Relaxed surfaces of MgBeSi2P4 (I-4)

Miller indices refer to the conventional cell with roughly a = 5.4 Å, c = 10.5 Å. A slab's termination, or an adsorbate's site, needn't be the most stable one. Unless it was free, the lattice is the bulk crystal's, which may come from another functional.

A (100) slab with O added as an adsorbate (3 Be, 3 Mg, 1 O, 12 P and 6 Si atoms), relaxed in r2SCAN with the first 14 atoms held:
25
Lattice="5.3684 0 0 0 10.4174 0 0 0 22.2153" pbc="T T F"
P 1.911 6.085 6.036
P 3.553 4.477 6.131
Si 0.018 5.298 7.28
Si 2.919 7.822 7.254
Mg 4.768 9.68 7.256
Be 2.918 3.071 7.59
P 1.141 3.698 8.423
P 3.942 1.353 8.485
P 1.441 9.067 8.572
P 4.287 6.687 8.65
Si 2.684 0.057 9.858
Si 0 2.44 9.858
Mg 2.684 5.193 9.858
Be 0 8.012 9.858
P 1.084 6.697 11.074
P 3.937 9.072 11.141
P 1.435 1.374 11.218
P 4.238 3.697 11.291
Be 2.463 3.073 12.12
Si 0.01 5.284 12.437
Si 2.511 7.749 12.432
Mg 0.418 9.909 12.581
O 1.715 8.798 13.344
P 1.834 4.457 13.594
P 3.491 6.052 13.654

A (100) slab with S added as an adsorbate (3 Be, 3 Mg, 12 P, 1 S and 6 Si atoms), relaxed in r2SCAN with the first 14 atoms held:
25
Lattice="5.3684 0 0 0 10.4174 0 0 0 22.2153" pbc="T T F"
P 1.911 6.085 6.036
P 3.553 4.477 6.131
Si 0.018 5.298 7.28
Si 2.919 7.822 7.254
Mg 4.768 9.68 7.256
Be 2.918 3.071 7.59
P 1.141 3.698 8.423
P 3.942 1.353 8.485
P 1.441 9.067 8.572
P 4.287 6.687 8.65
Si 2.684 0.057 9.858
Si 0 2.44 9.858
Mg 2.684 5.193 9.858
Be 0 8.012 9.858
P 1.102 6.729 11.122
P 3.925 9.071 11.141
P 1.433 1.374 11.206
P 4.252 3.701 11.282
Be 2.483 3.051 12.11
Si 0.053 5.253 12.45
Si 2.574 7.714 12.488
Mg 0.283 10.038 12.626
P 1.873 4.416 13.594
P 3.546 5.988 13.676
S 1.767 8.894 14.032

A (100) slab (3 Be, 3 Mg, 12 P and 6 Si atoms), relaxed in r2SCAN with the first 14 atoms held:
24
Lattice="5.3684 0 0 0 10.4174 0 0 0 22.2153" pbc="T T F"
P 1.911 6.085 6.036
P 3.553 4.477 6.131
Si 0.018 5.298 7.28
Si 2.919 7.822 7.254
Mg 4.768 9.68 7.256
Be 2.918 3.071 7.59
P 1.141 3.698 8.423
P 3.942 1.353 8.485
P 1.441 9.067 8.572
P 4.287 6.687 8.65
Si 2.684 0.057 9.858
Si 0 2.44 9.858
Mg 2.684 5.193 9.858
Be 0 8.012 9.858
P 1.084 6.688 11.067
P 3.928 9.068 11.144
P 1.428 1.355 11.229
P 4.229 3.697 11.294
Be 2.452 3.072 12.126
Si 5.349 5.3 12.435
Si 2.447 7.825 12.464
Mg 0.597 9.684 12.461
P 1.818 4.481 13.584
P 3.46 6.088 13.679

A (100) slab (4 Be, 4 Mg, 16 P and 8 Si atoms), relaxed in r2SCAN:
32
Lattice="5.3684 0 0 0 10.4174 0 0 0 24.8995" pbc="T T F"
P 1.957 6.104 7.298
P 3.554 4.471 7.408
Si 0.037 5.312 8.506
Si 2.963 7.836 8.531
Mg 4.786 9.721 8.553
Be 2.887 3.055 8.857
P 1.088 3.694 9.648
P 3.917 1.375 9.782
P 4.369 6.697 9.911
P 1.433 8.979 9.853
Mg 2.69 5.201 10.936
Si 2.628 0.013 11.088
Si 5.307 2.534 11.165
Be 0.115 7.904 11.236
P 1.392 1.357 12.395
P 3.977 9.072 12.358
P 4.076 3.863 12.541
P 1.292 6.566 12.505
Be 2.569 2.695 13.664
Si 2.745 7.743 13.735
Si 0.057 5.222 13.811
Mg 5.363 10.41 13.963
P 3.683 1.488 14.988
P 1.251 3.771 15.047
P 4.136 6.583 15.118
P 1.596 8.903 15.252
Be 5.166 8.264 16.042
Mg 3.267 4.512 16.346
Si 2.647 0.103 16.393
Si 5.089 2.627 16.369
P 4.498 9.679 17.492
P 0.727 0.895 17.601

A (110) slab (3 Be, 3 Mg, 12 P and 6 Si atoms), relaxed in r2SCAN with the first 8 atoms held:
24
Lattice="6.4452 0 0 -1.9737 6.1355 0 0 0 23.9712" pbc="T T F"
Mg 0 0 10.981
P 2.328 0.82 10.956
Si 2.236 3.068 10.981
P 4.404 3.668 11.006
P 1.091 3.871 12.743
Si 3.223 0 12.879
Be -0.987 3.068 12.879
P 5.33 0.844 13.015
P 2.361 0.535 7.034
P 4.686 3.866 7.152
Mg 2.368 2.964 7.354
Si -1.53 6 7.632
P 5.295 0.795 8.837
Be 3.185 0.007 9.054
Si 5.456 3.063 9.086
P 1.108 3.924 9.229
P 4.467 3.877 14.705
P 2.145 0.633 14.763
Si 4.449 6.133 14.82
Mg 2.109 3.117 14.947
Si -0.664 2.962 16.246
Be 1.411 5.89 16.261
P 5.399 0.753 16.683
P 1.043 3.924 17.126

A (102) slab (6 Be, 6 Mg, 24 P and 12 Si atoms), relaxed in r2SCAN with the first 16 atoms held:
48
Lattice="5.3684 0 0 0 14.96 0 0 0 23.9384" pbc="T T F"
P 1.263 1.772 10.898
Si 0 3.627 11.047
Be 0 7.367 11.047
Mg 0 11.107 11.047
Si 0 14.847 11.047
P 1.421 9.088 11.057
P 1.456 13.101 11.061
P 1.228 5.508 11.171
P 3.948 7.325 12.767
Mg 2.684 1.701 12.916
P 4.14 3.694 12.931
Si 2.684 5.441 12.916
Si 2.684 9.181 12.916
Be 2.684 12.921 12.916
P 4.105 14.642 12.926
P 3.912 11.061 13.04
P 1.067 5.658 6.932
P 1.735 2.2 7.145
P 1.455 12.873 7.218
P 1.422 9.315 7.321
Mg 0.382 0.098 7.546
Si 0.362 3.703 7.751
Si 0.274 7.509 7.8
Be 0.331 11.176 7.799
Mg 2.585 5.533 9.019
P 3.942 11.19 9.016
Si 2.602 13.037 9.075
Be 2.663 1.76 9.176
P 4.051 3.533 9.216
Si 2.694 9.341 9.193
P 3.911 14.909 9.246
P 4.05 7.523 9.272
P 1.367 5.244 14.743
P 1.265 12.848 14.694
Be 0.019 3.536 14.759
P 1.418 9.231 14.78
Si 5.353 14.679 14.813
P 1.159 1.683 14.937
Si 5.304 10.98 14.864
Mg 5.249 7.277 14.983
Si 3.012 1.708 16.078
Si 2.99 5.406 16.226
Be 3.03 9.091 16.247
Mg 2.976 12.613 16.469
P 4.119 3.535 16.652
P 4.118 14.877 16.689
P 4.392 10.633 16.835
P 3.762 7.192 17.057

A (103) slab (8 Be, 8 Mg, 32 P and 16 Si atoms), relaxed in r2SCAN with the first 22 atoms held:
64
Lattice="9.9589 0 0 2.8938 10.3394 0 0 0 25.9827" pbc="T T F"
P 4.604 2.811 11.15
P 6.051 7.981 11.15
Mg 6.895 3.645 11.534
Mg 8.342 8.814 11.534
P 8.383 1.716 11.936
P 9.83 6.886 11.936
Si 10.428 2.656 12.262
Si 11.875 7.826 12.262
P 1.936 0.933 12.484
P 3.383 6.103 12.484
Si 4.002 1.667 12.991
Si 5.449 6.837 12.991
P 6.871 5.164 13.48
P 8.318 10.333 13.48
Be 7.534 0.679 13.72
Be 8.981 5.848 13.72
P 10.222 4.026 14.066
P 11.669 9.195 14.066
Mg 2.555 4.86 14.449
Mg 4.002 10.029 14.449
P 4.043 2.931 14.852
P 5.49 8.101 14.852
P 7.059 7.72 7.682
P 5.263 3.347 7.9
P 8.656 1.589 8.04
Si 5.291 8.941 8.046
P 10.503 6.882 8.233
Be 7.366 3.242 8.428
Be 8.982 8.359 8.417
Mg 2.988 7.414 8.52
Mg 0.907 2.321 8.681
P 2.702 0.589 8.94
P 4.45 5.207 8.966
Si 4.757 1.577 9.299
Si 6.308 6.465 9.397
P 7.881 4.907 9.643
P 9.091 10.166 9.553
Si 8.317 0.543 9.953
Si 9.943 5.72 10.008
P 1.306 3.949 10.531
P 2.647 9.104 10.494
Be 3.409 4.588 10.817
Be 4.737 9.803 10.789
Si 7.554 9.025 15.136
Si 6.039 3.899 15.174
P 7.546 2.206 15.485
P 8.943 7.25 15.495
Si 10.987 8.119 15.911
Si 9.619 2.978 15.965
P 2.586 6.556 16.312
P 1.178 1.328 16.477
Be 3.324 1.931 16.633
Be 4.685 7.019 16.621
P 7.253 10.319 17.004
P 5.48 4.992 17.107
Mg 6.724 0.694 17.216
Si 1.99 4.838 17.476
Mg 7.958 6.079 17.556
Si 3.321 9.93 17.591
P 9.839 4.246 17.839
P 11.195 9.284 17.854
P 3.819 3.711 18.025
Si 6.67 8.466 18.127
P 4.532 8.349 18.525
